Relaxed surfaces of SrZnMgSb2 (P3m1)

Miller indices refer to the conventional cell with roughly a = 4.6 Å, c = 7.8 Å. A slab's termination, or an adsorbate's site, needn't be the most stable one. Unless it was free, the lattice is the bulk crystal's, which may come from another functional.

A (01-11) slab (4 Mg, 8 Sb, 4 Sr and 4 Zn atoms), relaxed in r2SCAN with the first 10 atoms held:
20
Lattice="4.6078 0 0 -2.3039 8.7722 0 0 0 28.1334" pbc="T T F"
Zn 0 6.786 11.254
Sb 2.304 8.164 12.043
Sr 2.304 1.825 12.294
Sb 0 4.263 12.542
Mg 2.304 5.653 13.326
Zn 2.304 8.601 14.807
Sb 2.304 1.207 15.597
Sr 0 3.64 15.848
Sb 2.304 6.078 16.096
Mg 0 7.468 16.88
Zn 2.304 4.985 8.407
Sb 0 6.364 8.521
Sb 2.304 2.387 8.815
Sr 2.304 8.763 8.787
Mg 0 3.698 9.794
Zn 2.304 1.754 18.276
Sb 0 3.052 19.159
Sr 2.304 5.45 19.345
Sb 0 7.836 19.751
Mg 0 0.489 20.036

A (11-20) slab (6 Mg, 12 Sb, 6 Sr and 6 Zn atoms), relaxed in r2SCAN:
30
Lattice="7.812 0 0 0 7.9809 0 0 0 26.9194" pbc="T T F"
Sb 2.185 5.416 7.478
Sb 5.76 2.626 7.673
Sr 7.764 7.927 7.825
Mg 3.027 2.82 7.855
Zn 4.731 5.047 8.238
Sb 2.022 1.307 9.948
Sr 0.031 4.019 9.884
Mg 2.911 6.626 9.935
Zn 4.958 1.397 9.96
Sb 5.778 6.686 10.087
Mg 2.952 2.657 12.272
Sb 5.774 2.668 12.293
Sb 2.089 5.332 12.305
Sr 0.022 0.011 12.363
Zn 4.905 5.311 12.377
Zn 4.905 1.321 14.542
Sb 2.089 1.341 14.615
Sr 0.022 4.002 14.556
Mg 2.952 6.648 14.648
Sb 5.774 6.658 14.626
Sb 5.778 2.696 16.833
Sr 0.031 0.028 17.035
Mg 2.911 2.635 16.984
Sb 2.022 5.298 16.972
Zn 4.958 5.388 16.96
Zn 4.731 1.057 18.682
Sr 7.764 3.936 19.094
Mg 3.027 6.81 19.065
Sb 5.76 6.616 19.246
Sb 2.185 1.426 19.442

A (0001) slab (2 Mg, 4 Sb, 2 Sr and 2 Zn atoms), relaxed in r2SCAN with the first 4 atoms held:
10
Lattice="4.6078 0 0 -2.3039 3.9904 0 0 0 29.0723" pbc="T T F"
Sb 0 2.66 12.679
Mg 2.304 1.33 13.56
Zn 0 2.66 15.512
Sb 2.304 1.33 16.38
Zn 0 2.66 8.168
Sb 2.304 1.33 8.396
Sr 0 0 10.621
Sr 0 0 18.426
Sb 0 2.66 20.58
Mg 2.304 1.33 21.212

A (01-12) slab (6 Mg, 12 Sb, 6 Sr and 6 Zn atoms), relaxed in r2SCAN with the first 10 atoms held:
30
Lattice="4.6078 0 0 0 11.1679 0 0 0 30.4332" pbc="T T F"
Sb 2.304 8.101 13.283
Mg 0 9.668 13.583
Sr 0 5.711 13.823
Zn 0 1.767 14.049
Sb 2.304 3.325 14.359
Sb 0 10.953 16.074
Mg 2.304 1.352 16.375
Sr 2.304 8.563 16.614
Zn 2.304 4.618 16.841
Sb 0 6.176 17.151
Sb 2.304 2.325 7.578
Mg 0 3.719 7.996
Sr 0 0.11 8.216
Sb 2.304 8.893 8.782
Zn 0 7.602 9.104
Sb 0 5.273 10.394
Mg 2.304 6.82 10.822
Sr 2.304 2.822 10.952
Zn 2.304 10.123 11.278
Sb 0 0.483 11.586
Sb 2.304 2.693 18.871
Mg 0 4.268 19.263
Sr 0 0.293 19.393
Zn 0 7.439 19.605
Sb 2.304 8.98 19.928
Mg 2.304 6.94 21.759
Sb 0 5.494 21.856
Zn 2.304 10.76 21.983
Sr 2.304 3.003 22.22
Sb 0 0.623 22.764
